Relaxed crystal structures

Ag2ZnGeS4 (Pmn21), relaxed in HSE06:
{"group": "Pmn2_1", "cell": {"a": 7.516, "b": 7.12, "c": 6.52}, "sites": [["Ag", "4b", 0.2442, 0.1655, 0], ["Zn", "2a", 0, 0.3581, 0.4821], ["Ge", "2a", 0, 0.6601, 0.9862], ["S", "2a", 0, 0.3772, 0.8455], ["S", "2a", 0, 0.6521, 0.3274], ["S", "4b", 0.2427, 0.8201, 0.8887]]}

Na2CdSnS4 (Pmn21), relaxed in HSE06:
{"group": "Pmn2_1", "cell": {"a": 8.114, "b": 7.822, "c": 6.847}, "sites": [["Na", "4b", 0.2452, 0.1629, 0], ["Cd", "2a", 0, 0.3583, 0.4992], ["Sn", "2a", 0, 0.6577, 1.0044], ["S", "2a", 0, 0.3757, 0.8731], ["S", "2a", 0, 0.6539, 0.3535], ["S", "4b", 0.2408, 0.816, 0.9046]]}

Na2ZnSnS4 (Pmn21), relaxed in HSE06:
{"group": "Pmn2_1", "cell": {"a": 7.811, "b": 7.79, "c": 6.67}, "sites": [["Na", "4b", 0.2474, 0.1608, 0], ["Zn", "2a", 0, 0.356, 0.5014], ["Sn", "2a", 0, 0.6471, 0.007], ["S", "2a", 0, 0.3713, 0.8552], ["S", "2a", 0, 0.6304, 0.3652], ["S", "4b", 0.252, 0.8101, 0.9148]]}
